Relaxed structures: I-42d AgAlS2(101) on F-43m GaAs(100)

2 cells of AgAlS2(101) on 4 of GaAs(100), with [010] along [001]; the film is strained by −1.0% and −3.9% in the plane and +2.6% along its normal. The learned potential PET-MAD placed the film on the substrate, for up to three pairs of terminations. DFT then relaxed up to 6 Å on each side of the interface, with the rest of the substrate held and the rest of the film rigid, and the same atoms of each slab alone.

The interface (16 Ag, 16 Al, 32 As, 32 Ga and 32 S atoms), relaxed in r2SCAN+rVV10:
128
Lattice="3.9949 3.9949 0 -7.9899 7.9899 0 0 0 56" pbc="T T F"
Ga 0.001 -0.001 7.282
Ga -3.994 3.994 7.282
As -0.006 2.286 7.377
As -0.003 5.702 7.376
As -4.001 6.281 7.377
As -3.998 9.697 7.376
Ga 1.994 1.995 8.884
Ga -2.001 5.99 8.884
Ga 1.993 5.991 8.883
Ga -2.002 9.986 8.883
As -2 3.992 10.332
As 1.999 3.991 10.331
As -5.995 7.987 10.332
As -1.996 7.986 10.331
Ga 0 0 11.739
Ga -3.995 3.995 11.739
Ga 0 3.995 11.739
Ga -3.995 7.99 11.739
As 0 1.997 13.152
As -3.995 5.992 13.152
As 0 5.992 13.152
As -3.995 9.987 13.152
Ga -1.998 1.998 14.564
Ga 1.997 1.998 14.564
Ga -5.992 5.992 14.564
Ga -1.998 5.992 14.564
As -1.998 3.995 15.976
As 1.997 3.995 15.976
As -5.992 7.99 15.976
As -1.998 7.99 15.976
Ga 0 0 17.389
Ga -3.995 3.995 17.389
Ga 0 3.995 17.389
Ga -3.995 7.99 17.389
As 0 1.997 18.801
As -3.995 5.992 18.801
As 0 5.992 18.801
As -3.995 9.987 18.801
Ga -1.998 1.998 20.214
Ga 1.998 1.997 20.214
Ga -5.992 5.992 20.214
Ga -1.998 5.992 20.214
As -1.998 3.995 21.626
As 1.997 3.995 21.626
As -5.992 7.99 21.626
As -1.998 7.99 21.626
Ga 0.004 0.034 23.023
Ga -0.008 4.036 23.038
Ga -3.991 7.952 23.023
Ga 0.001 7.968 23.067
As -0.027 2.044 24.431
As -3.959 9.986 24.353
As -4.011 5.976 24.471
As 0.017 5.979 24.535
Ga 2.042 2.057 25.703
Ga -2.03 5.986 25.917
Ga -2.048 9.962 25.864
Ga -1.947 2.066 25.971
As -6.135 8.119 27.104
As 2.326 3.881 27.32
As -1.913 8.001 27.334
As -2.116 4.023 27.476
Ga 0.152 4.11 28.162
Ga -4.089 7.771 28.197
Ag 0.434 0.656 29.107
Ag -0.176 7.338 29.063
Ag 2.516 2.612 29.685
S -4.823 6.513 29.901
S 0.164 5.106 30.187
Ag -2.527 5.255 30.278
S -0.182 1.426 31.326
S -1.988 7.664 31.399
Al -4.167 7.621 31.745
Al 1.636 5.652 31.803
S -4.743 9.815 32.008
S -2.622 3.806 32.396
Al 1.225 2.119 32.969
Al -0.713 8.254 33.089
S 1.088 4.294 33.489
S -4.973 6.455 33.491
Ag -3.482 10.566 34.187
Ag -1.282 4.625 34.357
S 0.786 1.096 34.931
S -1.211 7.088 34.931
Ag 2.311 5.066 35.514
Ag -3.682 7.064 35.514
S -1.927 3.423 36.461
S -3.925 9.415 36.461
Al -0.127 7.597 36.834
Al -6.119 9.595 36.834
S 1.501 3.709 37.487
S -4.491 5.706 37.487
Al -0.601 4.076 38.148
Al -2.599 10.069 38.148
S -0.777 6.271 38.522
S -6.769 8.268 38.522
Ag 2.859 4.503 39.466
Ag -3.133 6.501 39.466
S -1.097 2.979 40.048
S -3.094 8.971 40.048
Ag 0.428 6.949 40.631
Ag -5.565 8.947 40.631
S 2.182 3.308 41.578
S -3.81 5.306 41.578
Al -0.013 3.488 41.952
Al -2.01 9.48 41.952
S -0.382 5.592 42.605
S -6.375 7.59 42.605
Al 3.508 3.962 43.266
Al -2.485 5.96 43.266
S -0.663 2.162 43.64
S -2.66 8.154 43.64
Ag 0.965 6.438 44.618
Ag -5.027 8.435 44.618
S -3.005 4.915 45.178
S -5.002 10.908 45.178
Ag 0.519 2.672 45.783
Ag -1.479 8.664 45.783
S 0.236 5.092 46.627
S -5.756 7.09 46.627
Al -1.965 5.433 47.14
Al -3.962 11.425 47.14
Al -2.235 2.234 47.722
Al -4.232 8.226 47.722
S -0.183 1.519 47.907
S -2.181 7.511 47.907
S -2.693 4.078 48.721
S -4.69 10.071 48.721

The strained slab of I-42d AgAlS2(101) alone (16 Ag, 16 Al and 32 S atoms), relaxed in r2SCAN+rVV10:
64
Lattice="3.9949 3.9949 0 -7.9899 7.9899 0 0 0 33.6" pbc="T T F"
S 0.937 5.432 7.21
S -5.055 7.43 7.21
Ag 0.682 3.135 7.668
Ag -1.315 9.128 7.668
Ag -1.249 5.061 8.362
Ag -3.247 11.053 8.362
S -0.011 1.372 9.091
S -2.008 7.364 9.091
Al 1.736 5.661 9.263
Al -4.256 7.659 9.263
S -2.582 3.77 10.019
S -4.58 9.763 10.019
Al 1.317 2.188 10.718
Al -0.68 8.181 10.718
S 1.124 4.386 11.049
S -4.869 6.383 11.049
Ag -1.246 4.598 12.02
Ag -3.244 10.59 12.02
S 0.774 1.096 12.602
S -1.223 7.088 12.602
Ag 2.299 5.066 13.185
Ag -3.694 7.064 13.185
S -1.939 3.423 14.132
S -3.937 9.415 14.132
Al -0.139 7.597 14.506
Al -6.131 9.595 14.506
S 1.489 3.709 15.159
S -4.503 5.706 15.159
Al -0.613 4.077 15.82
Al -2.611 10.069 15.82
S -0.789 6.271 16.194
S -6.781 8.268 16.194
Ag 2.847 4.504 17.138
Ag -3.145 6.501 17.138
S -1.109 2.979 17.72
S -3.106 8.972 17.72
Ag 0.416 6.95 18.302
Ag -5.577 8.947 18.302
S 2.17 3.309 19.25
S -3.822 5.306 19.25
Al -0.025 3.488 19.623
Al -2.022 9.48 19.623
S -0.394 5.592 20.276
S -6.387 7.59 20.276
Al 3.496 3.962 20.937
Al -2.497 5.96 20.937
S -0.675 2.162 21.311
S -2.672 8.154 21.311
Ag 0.953 6.438 22.29
Ag -5.039 8.435 22.29
S -3.017 4.915 22.85
S -5.014 10.908 22.85
Ag 0.507 2.672 23.455
Ag -1.491 8.664 23.455
S 0.224 5.092 24.298
S -5.769 7.09 24.298
Al -1.977 5.433 24.811
Al -3.974 11.425 24.811
Al 1.748 6.229 25.393
Al -4.244 8.226 25.393
S -0.195 1.519 25.578
S -2.193 7.511 25.578
S -2.705 4.078 26.392
S -4.702 10.071 26.392

The interface (16 Ag, 16 Al, 32 As, 32 Ga and 32 S atoms), relaxed in r2SCAN+rVV10:
128
Lattice="3.9949 3.9949 0 -7.9899 7.9899 0 0 0 56" pbc="T T F"
Ga 0.001 -0.001 7.295
Ga -3.994 3.994 7.295
As -0.006 2.286 7.389
As -0.003 5.702 7.389
As -4.001 6.281 7.389
As -3.998 9.697 7.389
Ga 1.994 1.995 8.897
Ga -2.001 5.99 8.897
Ga 1.993 5.991 8.896
Ga -2.002 9.986 8.896
As -2 3.992 10.345
As 1.999 3.991 10.343
As -5.995 7.987 10.345
As -1.996 7.986 10.343
Ga 0 0 11.752
Ga -3.995 3.995 11.752
Ga 0 3.995 11.752
Ga -3.995 7.99 11.752
As 0 1.997 13.164
As -3.995 5.992 13.164
As 0 5.992 13.164
As -3.995 9.987 13.164
Ga -1.998 1.998 14.577
Ga 1.997 1.998 14.577
Ga -5.992 5.992 14.577
Ga -1.998 5.992 14.577
As -1.998 3.995 15.989
As 1.997 3.995 15.989
As -5.992 7.99 15.989
As -1.998 7.99 15.989
Ga 0 0 17.402
Ga -3.995 3.995 17.402
Ga 0 3.995 17.402
Ga -3.995 7.99 17.402
As 0 1.997 18.814
As -3.995 5.992 18.814
As 0 5.992 18.814
As -3.995 9.987 18.814
Ga -1.998 1.998 20.227
Ga 1.998 1.997 20.227
Ga -5.992 5.992 20.227
Ga -1.998 5.992 20.227
As -1.998 3.995 21.639
As 1.997 3.995 21.639
As -5.992 7.99 21.639
As -1.998 7.99 21.639
Ga -3.985 8.015 23.014
Ga -0.018 0.033 23.055
Ga -3.981 3.987 23.072
Ga -0.011 3.975 23.064
As -3.959 6.034 24.399
As -3.986 10.007 24.408
As -0.084 2.01 24.535
As 0.008 5.948 24.51
Ga -5.956 6.031 25.783
Ga -5.985 9.832 25.782
Ga -2.009 6.121 25.876
Ga 1.916 5.905 26.062
As -6.195 7.979 27.301
As -1.656 8.128 27.252
As 2.081 3.705 27.401
As -2.269 4.114 27.389
Ga -3.906 7.958 27.868
Ga -0.124 3.646 28.337
Al 3.32 3.484 29.617
S -0.895 1.743 29.669
Al -2.732 4.927 29.753
S -3.49 7.059 29.981
S -2.682 10.628 30.256
S -0.514 4.91 30.424
Al -2.331 8.617 31.158
S 2.126 2.622 31.41
Al -0.073 2.889 31.361
S -4.1 4.234 31.433
Ag -5.835 8.086 32.189
Ag 0.32 6.073 32.66
S -1.19 2.167 33.138
S -3.326 8.171 33.133
Ag -3.416 5.637 33.443
Ag 2.81 3.589 33.621
S -1.008 5.468 34.644
S -6.804 7.478 34.558
Al -0.689 3.279 34.984
Al -2.686 9.272 34.984
S 1.416 2.91 35.637
S -4.577 4.907 35.637
Al -0.214 6.8 36.298
Al -6.207 8.797 36.298
S -2.015 2.63 36.672
S -4.012 8.622 36.672
Ag 2.21 4.268 37.616
Ag -3.782 6.265 37.616
S -1.312 6.304 38.198
S -7.304 8.302 38.198
Ag -1.336 3.834 38.78
Ag -3.334 9.826 38.78
S 1.015 3.591 39.728
S -4.977 5.588 39.728
Al 1.195 1.396 40.101
Al -0.803 7.389 40.101
S -2.694 3.024 40.754
S -4.691 9.017 40.754
Al 1.669 4.917 41.415
Al -4.323 6.914 41.415
S -0.132 0.746 41.789
S -2.129 6.739 41.789
Ag -1.899 4.382 42.733
Ag -3.897 10.374 42.733
S 0.571 4.421 43.315
S -5.421 6.419 43.315
Ag 0.535 1.935 43.898
Ag -1.463 7.927 43.898
S -3.088 3.721 44.857
S -5.085 9.713 44.857
Al 1.106 5.516 45.198
Al -4.886 7.514 45.198
S -0.792 1.109 45.898
S -2.789 7.102 45.898
Al -2.477 4.991 46.652
Al -4.475 10.984 46.652
S -0.228 4.69 46.816
S -6.221 6.688 46.816
Ag 0.566 2.4 47.533
Ag -1.432 8.392 47.533
Ag 0.511 6.462 48.202
Ag -5.482 8.46 48.202
S 2.729 2.757 48.71
S -3.263 4.754 48.71

The strained slab of I-42d AgAlS2(101) alone (16 Ag, 16 Al and 32 S atoms), relaxed in r2SCAN+rVV10:
64
Lattice="3.9949 3.9949 0 -7.9899 7.9899 0 0 0 33.6" pbc="T T F"
S -0.946 1.407 7.203
S -2.943 7.399 7.203
S -0.418 4.848 8.029
S -6.411 6.845 8.029
Al 3.509 3.543 8.176
Al -2.483 5.54 8.176
Al -0.206 2.761 8.781
Al -2.203 8.754 8.781
S 1.998 2.388 9.27
S -3.994 4.385 9.269
Ag 0.292 5.949 10.187
Ag -5.701 7.946 10.187
S -1.228 2.249 10.749
S -3.225 8.241 10.749
Ag 2.683 3.756 11.26
Ag -3.31 5.754 11.26
S -0.946 5.482 12.313
S -6.938 7.479 12.313
Al -0.699 3.285 12.664
Al -2.697 9.277 12.664
S 1.405 2.916 13.317
S -4.588 4.913 13.317
Al -0.225 6.805 13.978
Al -6.217 8.803 13.978
S -2.026 2.635 14.352
S -4.023 8.628 14.352
Ag 2.2 4.273 15.296
Ag -3.793 6.271 15.296
S -1.322 6.31 15.878
S -7.315 8.308 15.878
Ag -1.347 3.84 16.461
Ag -3.344 9.832 16.461
S 1.005 3.597 17.408
S -4.988 5.594 17.408
Al 1.184 1.402 17.781
Al -0.814 7.394 17.781
S -2.704 3.03 18.434
S -4.702 9.022 18.434
Al 1.658 4.922 19.096
Al -4.334 6.92 19.096
S -0.142 0.752 19.469
S -2.14 6.744 19.469
Ag -1.91 4.388 20.413
Ag -3.907 10.38 20.413
S 0.561 4.427 20.995
S -5.432 6.424 20.995
Ag 0.524 1.941 21.578
Ag -1.474 7.933 21.578
S -3.098 3.727 22.538
S -5.096 9.719 22.538
Al 1.095 5.522 22.878
Al -4.897 7.52 22.878
S -0.803 1.115 23.578
S -2.8 7.107 23.578
Al -2.488 4.997 24.332
Al -4.486 10.989 24.332
S -0.239 4.696 24.496
S -6.232 6.693 24.496
Ag 0.555 2.406 25.213
Ag -1.443 8.398 25.213
Ag 0.5 6.468 25.883
Ag -5.492 8.465 25.883
S 2.719 2.762 26.39
S -3.274 4.76 26.39

The interface (16 Ag, 16 Al, 32 As, 32 Ga and 32 S atoms), relaxed in r2SCAN+rVV10:
128
Lattice="3.9949 3.9949 0 -7.9899 7.9899 0 0 0 57.6" pbc="T T F"
As 0.002 5.972 7.287
As -3.993 9.967 7.287
Ga -1.498 5.989 9.072
Ga 1.494 5.989 9.079
Ga -5.493 9.984 9.072
Ga -2.501 9.984 9.079
As -1.999 3.994 10.398
As 1.998 3.991 10.4
As -5.993 7.989 10.398
As -1.997 7.986 10.4
Ga 0 0.022 11.832
Ga -3.995 4.017 11.832
Ga -0.001 3.974 11.831
Ga -3.996 7.969 11.831
As 0 1.997 13.246
As -3.995 5.992 13.246
As 0 5.992 13.246
As -3.995 9.987 13.246
Ga -1.998 1.998 14.659
Ga 1.997 1.998 14.659
Ga -5.992 5.992 14.659
Ga -1.998 5.992 14.659
As -1.998 3.995 16.071
As 1.997 3.995 16.071
As -5.992 7.99 16.071
As -1.998 7.99 16.071
Ga 0 0 17.484
Ga -3.995 3.995 17.484
Ga 0 3.995 17.484
Ga -3.995 7.99 17.484
As 0 1.997 18.896
As -3.995 5.992 18.896
As 0 5.992 18.896
As -3.995 9.987 18.896
Ga -1.998 1.998 20.308
Ga 1.998 1.997 20.308
Ga -5.992 5.992 20.308
Ga -1.998 5.992 20.308
As -1.998 3.995 21.721
As 1.997 3.995 21.721
As -5.992 7.99 21.721
As -1.998 7.99 21.721
Ga 0 0 23.133
Ga -3.995 3.995 23.133
Ga 0 3.995 23.133
Ga -3.995 7.99 23.133
As -0.092 2.013 24.527
As -3.933 5.981 24.543
As -3.957 9.988 24.532
As -0.017 5.983 24.561
Ga 1.948 2.026 25.808
Ga -5.916 5.95 25.941
Ga -1.973 5.956 26.04
Ga 1.936 5.988 26.033
As -5.975 8.058 27.18
As 2.017 3.916 27.358
As -1.897 7.981 27.433
As -2.035 3.966 27.544
Ga -4.031 8.108 28.623
Ga -3.883 11.571 28.62
Ga 0.067 3.659 28.771
Ga -4.007 4.418 29.033
As -0.132 1.562 30.123
As -4.547 6.417 30.216
Ag -3.168 9.924 30.411
Ag -0.532 4.592 31.049
S -6.07 9.499 31.05
S -0.351 7.055 31.106
Ag 2.208 4.886 31.844
Ag -2.767 7.186 31.863
S -1.421 3.379 33.026
S -3.439 9.461 32.951
Al -3.624 3.718 33.188
Al -5.667 9.682 33.266
S -3.989 5.817 33.886
S 1.946 3.787 34.02
Al -0.161 4.23 34.648
Al -6.084 6.169 34.592
S -0.361 6.434 34.908
S -6.349 8.367 34.944
Ag -2.725 6.636 35.927
Ag 3.325 4.658 35.97
S -0.723 3.136 36.509
S -2.721 9.128 36.509
Ag 0.801 7.106 37.092
Ag -5.191 9.104 37.092
S 2.556 3.465 38.039
S -3.437 5.463 38.039
Al 0.361 3.645 38.413
Al -5.632 5.642 38.413
S -0.009 5.749 39.066
S -6.001 7.746 39.066
Al -0.114 0.124 39.727
Al -2.111 6.117 39.727
S -0.289 2.318 40.101
S -2.286 8.311 40.101
Ag 1.349 6.544 41.044
Ag -4.643 8.541 41.044
S -2.606 5.019 41.626
S -4.604 11.011 41.626
Ag 0.915 2.997 42.209
Ag -1.082 8.99 42.209
S 0.673 5.349 43.157
S -5.32 7.346 43.157
Al -1.522 5.528 43.53
Al -7.515 7.525 43.53
S 0.106 1.64 44.183
S -1.892 7.632 44.183
Al -1.997 2.007 44.844
Al -3.994 8 44.844
S -2.172 4.202 45.218
S -4.17 10.194 45.218
Ag 1.453 2.485 46.197
Ag -0.545 8.478 46.197
S 1.478 4.958 46.757
S -4.515 6.955 46.757
Ag -0.991 4.712 47.362
Ag -2.988 10.704 47.362
S 0.724 1.14 48.205
S -1.274 7.132 48.205
Al -1.477 1.48 48.718
Al -3.475 7.473 48.718
Al 2.248 2.277 49.3
Al -3.744 4.274 49.3
S -1.693 3.559 49.485
S -3.69 9.551 49.485
S 1.79 4.121 50.299
S -4.202 6.118 50.299
